Relaxed structures from a DFT study of hexafluorobutadiene adsorbed on hydroxylated monoclinic HfO2(-111), with 2.3 terminal OH and 2.3 bridging OH per nm²

They can include metastable forms and reference structures, such as a clean host or a free molecule. Learned potentials proposed many of the starting structures, and made any amorphous part.

A slab (C4F6H12Hf36O78), relaxed in r2SCAN+rVV10 with the first 45 atoms held:
136
Lattice="11.8704 0 0 -4.9449 11.0328 0 0 0 32" pbc="T T F"
H 5.751 0.775 5.004
H 0.148 4.439 5
H 6.411 8.122 5.001
O 6.536 0.742 5.556
O 0.933 4.409 5.553
O 7.196 8.091 5.554
H 7.313 2.317 5.789
H 1.708 5.995 5.787
H -3.897 9.674 5.787
O 7.827 3.063 6.194
O 2.221 6.74 6.193
O -3.384 10.418 6.194
O 10.59 0.437 6.717
O 4.985 4.115 6.717
O -0.62 7.793 6.717
O 4.18 0.523 6.891
O -1.425 4.201 6.891
O 4.84 7.878 6.891
O 1.743 1.992 7.309
Hf 9.5 2.307 7.263
O 8.008 5.67 7.308
Hf 3.895 5.984 7.263
O 2.403 9.348 7.307
Hf -1.71 9.662 7.263
Hf 6.26 0.164 7.485
O 8.253 0.694 7.528
Hf 3.756 2.563 7.468
Hf 0.655 3.841 7.484
O 2.648 4.372 7.528
Hf -1.849 6.241 7.467
Hf 6.92 7.519 7.484
O -2.957 8.05 7.527
Hf 4.416 9.918 7.467
Hf 0.508 0.409 7.787
Hf 6.774 4.087 7.787
Hf 1.168 7.764 7.787
O 5.817 2.115 8.188
O 0.213 5.793 8.187
O 6.478 9.47 8.187
O -0.555 2.245 8.378
O 5.71 5.923 8.378
O 0.104 9.6 8.378
O 8.502 3.201 8.729
O 2.897 6.879 8.728
O -2.708 10.556 8.728
O 3.7 2.766 9.434
O -1.904 6.438 9.439
O 4.361 10.128 9.431
O 6.615 0.145 9.78
O 1.007 3.841 9.805
O 7.274 7.501 9.79
O 0.206 0.305 9.946
O 6.465 3.978 9.936
O 0.867 7.645 9.943
Hf 5.497 1.971 10.292
Hf -0.126 5.657 10.302
Hf 6.156 9.34 10.295
Hf 5.992 5.955 10.54
Hf 0.394 9.63 10.546
O 4.23 0.408 10.61
Hf -0.269 2.287 10.596
O -1.385 4.093 10.629
O 4.881 7.771 10.598
O 9.633 1.687 10.701
O 4.004 5.36 10.673
Hf 2.913 7.185 10.74
O -1.579 9.025 10.675
Hf -2.696 10.842 10.743
Hf 8.51 3.495 10.759
Hf 8.362 0.121 10.982
Hf 2.76 3.782 10.981
Hf -2.849 7.471 10.993
O 1.797 1.788 11.339
O 2.43 9.152 11.343
O 8.019 5.474 11.352
O 7.238 1.95 11.489
O -3.971 9.308 11.492
O 1.623 5.631 11.553
O 4.551 3.005 11.84
O 5.202 10.354 11.842
O -1.051 6.654 11.88
O -0.214 2.583 12.618
O 5.947 6.204 12.573
O 0.378 9.883 12.574
O 8.774 3.53 12.939
O 3.209 7.21 12.898
O -2.397 10.872 12.91
O 2.435 3.659 13.095
O -3.194 7.354 13.069
O 3.068 11.003 13.072
Hf 1.486 1.646 13.478
Hf 7.7 5.358 13.494
Hf 2.134 9.05 13.504
O 5.595 1.383 13.704
Hf 1.985 5.63 13.7
O 6.254 8.738 13.726
Hf 7.596 1.919 13.806
Hf 4.5 3.189 13.803
Hf -3.623 9.275 13.805
Hf 5.149 10.577 13.806
O 0.034 5.083 13.936
Hf -1.123 6.91 13.852
O 0.248 0.075 13.962
O 6.482 3.77 14.011
Hf 5.006 7.169 14.043
O 0.92 7.453 13.976
Hf -0.591 10.822 14.041
Hf -1.319 3.53 14.132
O 9.674 1.544 14.313
O 3.997 5.258 14.442
O -1.546 8.926 14.407
O -2.392 5.382 14.493
O 3.279 1.645 14.564
O 3.922 9.015 14.568
O 0.498 2.599 15.105
O 6.659 6.391 15.097
O 1.089 10.073 15.094
H 7.184 7.132 15.505
H 1.609 10.811 15.512
O 7.311 1.341 15.712
O 7.954 8.673 15.721
O 1.961 5.338 15.957
H 2.9 5.141 16.11
H 8.053 1.445 16.318
F -0.81 6.533 16.32
H -3.16 8.665 16.313
C 0.075 2.503 16.375
H 1.448 4.655 16.421
C -1.19 3.383 16.498
F -0.118 1.222 16.753
F 9.617 2.589 17.014
F 1.127 2.961 17.199
C -0.843 5.768 17.419
C -1.004 4.446 17.497
F -0.631 6.528 18.465
F -0.961 4.002 18.781

A slab (C4F6H12Hf36O78), relaxed in r2SCAN+rVV10 with the first 45 atoms held:
136
Lattice="11.8704 0 0 -4.9449 11.0328 0 0 0 32" pbc="T T F"
H 5.751 0.775 5.004
H 0.148 4.439 5
H 6.411 8.122 5.001
O 6.536 0.742 5.556
O 0.933 4.409 5.553
O 7.196 8.091 5.554
H 7.313 2.317 5.789
H 1.708 5.995 5.787
H -3.897 9.674 5.787
O 7.827 3.063 6.194
O 2.221 6.74 6.193
O -3.384 10.418 6.194
O 10.59 0.437 6.717
O 4.985 4.115 6.717
O -0.62 7.793 6.717
O 4.18 0.523 6.891
O -1.425 4.201 6.891
O 4.84 7.878 6.891
O 1.743 1.992 7.309
Hf 9.5 2.307 7.263
O 8.008 5.67 7.308
Hf 3.895 5.984 7.263
O 2.403 9.348 7.307
Hf -1.71 9.662 7.263
Hf 6.26 0.164 7.485
O 8.253 0.694 7.528
Hf 3.756 2.563 7.468
Hf 0.655 3.841 7.484
O 2.648 4.372 7.528
Hf -1.849 6.241 7.467
Hf 6.92 7.519 7.484
O -2.957 8.05 7.527
Hf 4.416 9.918 7.467
Hf 0.508 0.409 7.787
Hf 6.774 4.087 7.787
Hf 1.168 7.764 7.787
O 5.817 2.115 8.188
O 0.213 5.793 8.187
O 6.478 9.47 8.187
O -0.555 2.245 8.378
O 5.71 5.923 8.378
O 0.104 9.6 8.378
O 8.502 3.201 8.729
O 2.897 6.879 8.728
O -2.708 10.556 8.728
O 3.7 2.769 9.437
O -1.905 6.445 9.434
O 4.358 10.122 9.434
O 6.612 0.153 9.79
O 1.011 3.826 9.79
O 7.274 7.5 9.785
O 0.204 0.298 9.938
O 6.471 3.975 9.941
O 0.865 7.657 9.94
Hf 5.487 1.98 10.303
Hf -0.113 5.654 10.295
Hf 6.152 9.331 10.293
Hf -0.269 2.278 10.54
Hf 5.999 5.954 10.546
O 4.222 0.413 10.613
O -1.383 4.091 10.61
O 4.886 7.769 10.615
Hf 0.391 9.637 10.557
O 9.622 1.682 10.675
O 4.023 5.359 10.681
Hf 2.906 7.177 10.749
O -1.583 9.033 10.681
Hf 8.51 3.493 10.754
Hf -2.697 10.844 10.752
Hf 8.358 0.12 10.985
Hf 2.763 3.796 10.992
Hf -2.849 7.47 10.985
O 2.428 9.156 11.349
O 1.768 1.789 11.351
O 8.039 5.468 11.357
O 7.23 1.95 11.521
O 1.632 5.633 11.503
O -3.975 9.301 11.5
O -1.056 6.677 11.847
O 5.211 10.362 11.844
O 4.554 2.993 11.866
O -0.288 2.541 12.571
O 5.995 6.219 12.574
O 0.383 9.914 12.592
O 8.809 3.521 12.925
O 3.2 7.213 12.912
O -2.403 10.859 12.922
O 2.419 3.669 13.079
O -3.18 7.333 13.084
O 3.09 11.02 13.085
Hf 1.46 1.675 13.485
Hf 7.738 5.358 13.513
Hf 2.132 9.039 13.504
O 6.262 8.751 13.738
O 5.597 1.401 13.848
Hf 7.59 1.925 13.812
Hf 4.486 3.227 13.843
O -0.008 5.066 13.753
Hf 1.987 5.612 13.792
Hf -1.11 6.885 13.81
Hf -3.614 9.277 13.801
Hf 5.16 10.565 13.806
O 0.244 0.094 14.005
Hf -1.257 3.466 14.041
O 6.516 3.775 14.004
Hf 5.007 7.152 14.028
O 0.903 7.448 13.992
Hf -0.609 10.817 14.087
O 9.672 1.567 14.416
O 4.056 5.271 14.382
O -1.541 8.903 14.406
O 3.234 1.664 14.507
O -2.343 5.338 14.58
O 3.931 9.021 14.569
O 0.432 2.709 15.105
O 6.682 6.395 15.101
O 1.122 10.037 15.091
H 0.948 3.479 15.471
H 7.198 7.141 15.502
H 1.636 10.77 15.509
O 1.724 4.994 15.724
O -3.898 8.71 15.738
O 7.386 1.316 15.768
H 8.249 1.244 16.189
H 2.535 4.943 16.238
F 4.518 3.308 16.341
H -3.096 8.67 16.266
F 3.868 0.011 16.505
C 3.607 1.217 17.153
C 4.633 2.206 17.179
F 1.419 0.478 17.418
C 2.359 1.357 17.595
C 5.767 2.162 17.879
F 6.68 3.08 17.854
F 1.949 2.412 18.245
F 6.05 1.191 18.7

A slab (C4F6H12Hf36O78), relaxed in r2SCAN+rVV10 with the first 45 atoms held:
136
Lattice="11.8704 0 0 -4.9449 11.0328 0 0 0 32" pbc="T T F"
H 5.751 0.775 5.004
H 0.148 4.439 5
H 6.411 8.122 5.001
O 6.536 0.742 5.556
O 0.933 4.409 5.553
O 7.196 8.091 5.554
H 7.313 2.317 5.789
H 1.708 5.995 5.787
H -3.897 9.674 5.787
O 7.827 3.063 6.194
O 2.221 6.74 6.193
O -3.384 10.418 6.194
O 10.59 0.437 6.717
O 4.985 4.115 6.717
O -0.62 7.793 6.717
O 4.18 0.523 6.891
O -1.425 4.201 6.891
O 4.84 7.878 6.891
O 1.743 1.992 7.309
Hf 9.5 2.307 7.263
O 8.008 5.67 7.308
Hf 3.895 5.984 7.263
O 2.403 9.348 7.307
Hf -1.71 9.662 7.263
Hf 6.26 0.164 7.485
O 8.253 0.694 7.528
Hf 3.756 2.563 7.468
Hf 0.655 3.841 7.484
O 2.648 4.372 7.528
Hf -1.849 6.241 7.467
Hf 6.92 7.519 7.484
O -2.957 8.05 7.527
Hf 4.416 9.918 7.467
Hf 0.508 0.409 7.787
Hf 6.774 4.087 7.787
Hf 1.168 7.764 7.787
O 5.817 2.115 8.188
O 0.213 5.793 8.187
O 6.478 9.47 8.187
O -0.555 2.245 8.378
O 5.71 5.923 8.378
O 0.104 9.6 8.378
O 8.502 3.201 8.729
O 2.897 6.879 8.728
O -2.708 10.556 8.728
O 3.699 2.767 9.435
O -1.906 6.444 9.435
O 4.359 10.121 9.433
O 6.614 0.148 9.786
O 1.007 3.828 9.79
O 7.275 7.502 9.789
O 0.205 0.301 9.94
O 6.47 3.976 9.938
O 0.864 7.653 9.939
Hf 5.492 1.977 10.295
Hf -0.116 5.655 10.298
Hf 6.152 9.332 10.294
Hf 5.996 5.954 10.543
Hf 0.393 9.631 10.546
O 4.226 0.414 10.616
Hf -0.269 2.28 10.562
O -1.382 4.09 10.615
O 4.884 7.768 10.614
O 9.627 1.68 10.682
O 4.018 5.359 10.676
O -1.583 9.036 10.679
Hf 8.515 3.492 10.754
Hf 2.905 7.171 10.752
Hf -2.699 10.853 10.75
Hf 8.36 0.116 10.985
Hf 2.754 3.796 10.986
Hf -2.846 7.474 10.986
O 1.769 1.798 11.354
O 8.035 5.468 11.355
O 2.43 9.146 11.353
O 7.238 1.951 11.504
O 1.626 5.628 11.513
O -3.973 9.309 11.502
O 4.551 3.007 11.846
O 5.209 10.357 11.843
O -1.053 6.674 11.855
O -0.279 2.553 12.596
O 5.981 6.211 12.574
O 0.385 9.892 12.575
O 8.812 3.52 12.934
O 3.201 7.2 12.921
O -2.404 10.883 12.916
O 2.429 3.663 13.085
O -3.183 7.344 13.077
O 3.078 11.005 13.079
Hf 1.47 1.683 13.508
Hf 7.731 5.358 13.499
Hf 2.132 9.036 13.51
O 5.602 1.393 13.741
O 6.259 8.742 13.741
Hf 7.597 1.921 13.8
Hf 4.499 3.21 13.808
O -0.014 5.074 13.81
Hf 1.986 5.605 13.803
Hf -1.116 6.899 13.822
Hf -3.619 9.286 13.794
Hf 5.154 10.561 13.805
O 0.244 0.091 13.996
O 6.511 3.772 14.007
Hf 5.007 7.145 14.037
O 0.906 7.452 13.996
Hf -0.598 10.827 14.031
Hf -1.268 3.464 14.092
O 9.669 1.537 14.378
O 4.061 5.246 14.411
O -1.55 8.935 14.397
O 3.27 1.664 14.569
O -2.362 5.36 14.552
O 3.923 9.013 14.576
O 0.463 2.695 15.096
O 6.691 6.4 15.099
O 1.077 10.067 15.101
H 0.977 3.43 15.51
H 7.204 7.166 15.477
H 1.595 10.813 15.501
O 7.321 1.339 15.732
O 7.976 8.679 15.727
O 1.736 5.044 15.755
H 8.121 1.296 16.263
H 2.558 4.998 16.251
H -3.095 8.645 16.259
F 9.943 3.393 16.47
F -0.826 7.012 16.497
F 7.547 4.359 17.03
C 9.844 4.508 17.299
C -0.269 6.216 17.399
C 8.602 4.92 17.539
C -0.8 5.056 17.781
F 0.806 6.74 17.895
F 8.313 5.939 18.303
F -0.091 4.319 18.666

A slab (H12Hf36O78), relaxed in r2SCAN+rVV10 with the first 45 atoms held:
126
Lattice="11.8704 0 0 -4.9449 11.0328 0 0 0 28" pbc="T T F"
H 5.751 0.775 5.004
H 0.148 4.439 5
H 6.411 8.122 5.001
O 6.536 0.742 5.556
O 0.933 4.409 5.553
O 7.196 8.091 5.554
H 7.313 2.317 5.789
H 1.708 5.995 5.787
H -3.897 9.674 5.787
O 7.827 3.063 6.194
O 2.221 6.74 6.193
O -3.384 10.418 6.194
O 10.59 0.437 6.717
O 4.985 4.115 6.717
O -0.62 7.793 6.717
O 4.18 0.523 6.891
O -1.425 4.201 6.891
O 4.84 7.878 6.891
O 1.743 1.992 7.309
Hf 9.5 2.307 7.263
O 8.008 5.67 7.308
Hf 3.895 5.984 7.263
O 2.403 9.348 7.307
Hf -1.71 9.662 7.263
Hf 6.26 0.164 7.485
O 8.253 0.694 7.528
Hf 3.756 2.563 7.468
Hf 0.655 3.841 7.484
O 2.648 4.372 7.528
Hf -1.849 6.241 7.467
Hf 6.92 7.519 7.484
O -2.957 8.05 7.527
Hf 4.416 9.918 7.467
Hf 0.508 0.409 7.787
Hf 6.774 4.087 7.787
Hf 1.168 7.764 7.787
O 5.817 2.115 8.188
O 0.213 5.793 8.187
O 6.478 9.47 8.187
O -0.555 2.245 8.378
O 5.71 5.923 8.378
O 0.104 9.6 8.378
O 8.502 3.201 8.729
O 2.897 6.879 8.728
O -2.708 10.556 8.728
O 3.699 2.756 9.434
O -1.906 6.446 9.437
O 4.356 10.116 9.434
O 6.611 0.145 9.785
O 1.009 3.84 9.788
O 7.272 7.501 9.791
O 0.201 0.296 9.938
O 6.47 3.976 9.939
O 0.866 7.651 9.939
Hf 5.497 1.972 10.295
Hf -0.123 5.658 10.296
Hf 6.154 9.334 10.296
Hf -0.265 2.276 10.543
Hf 0.387 9.63 10.548
O 4.226 0.413 10.63
O -1.382 4.094 10.609
Hf 5.995 5.949 10.552
O 4.887 7.766 10.62
O 9.626 1.68 10.677
O 4.011 5.358 10.674
Hf 2.914 7.183 10.742
O -1.589 9.038 10.677
Hf 8.514 3.495 10.76
Hf -2.704 10.86 10.765
Hf 8.361 0.117 10.985
Hf 2.757 3.776 10.977
Hf -2.852 7.476 10.99
O 1.762 1.8 11.352
O 8.032 5.473 11.361
O 2.425 9.15 11.355
O 7.238 1.947 11.502
O 1.63 5.635 11.531
O -3.976 9.306 11.506
O 4.557 3.009 11.839
O 5.205 10.358 11.846
O -1.05 6.691 11.852
O -0.291 2.545 12.562
O 5.965 6.181 12.588
O 0.37 9.865 12.583
O 8.791 3.525 12.932
O 3.2 7.209 12.906
O -2.415 10.874 12.934
O 2.435 3.662 13.07
O -3.185 7.33 13.086
O 3.073 11.006 13.082
Hf 7.742 5.347 13.519
Hf 2.125 9.043 13.518
Hf 1.421 1.714 13.575
O 5.587 1.387 13.717
Hf 1.985 5.619 13.707
O 6.247 8.732 13.733
Hf 7.59 1.928 13.8
Hf 4.492 3.2 13.802
O -0.001 5.092 13.751
Hf -1.119 6.889 13.82
Hf -3.625 9.28 13.805
Hf 5.146 10.559 13.811
O 0.228 0.075 14.005
O 6.493 3.771 14.021
Hf 5.005 7.141 14.044
Hf -0.613 10.824 14.031
Hf -1.217 3.441 14.073
O 0.923 7.436 14.052
O 9.646 1.549 14.397
O 3.99 5.26 14.445
O -1.551 8.917 14.415
O 3.266 1.676 14.583
O -2.337 5.347 14.584
O 3.917 9.011 14.579
O 0.416 2.733 15.045
O 6.674 6.385 15.105
O 1.072 10.075 15.097
H 1.127 3.855 15.547
H 7.19 7.135 15.506
H 1.583 10.83 15.496
O 7.285 1.342 15.727
O 1.657 4.774 15.717
O 7.952 8.685 15.731
H 2.472 4.582 16.191
H 8.068 1.298 16.283
H -3.133 8.647 16.283
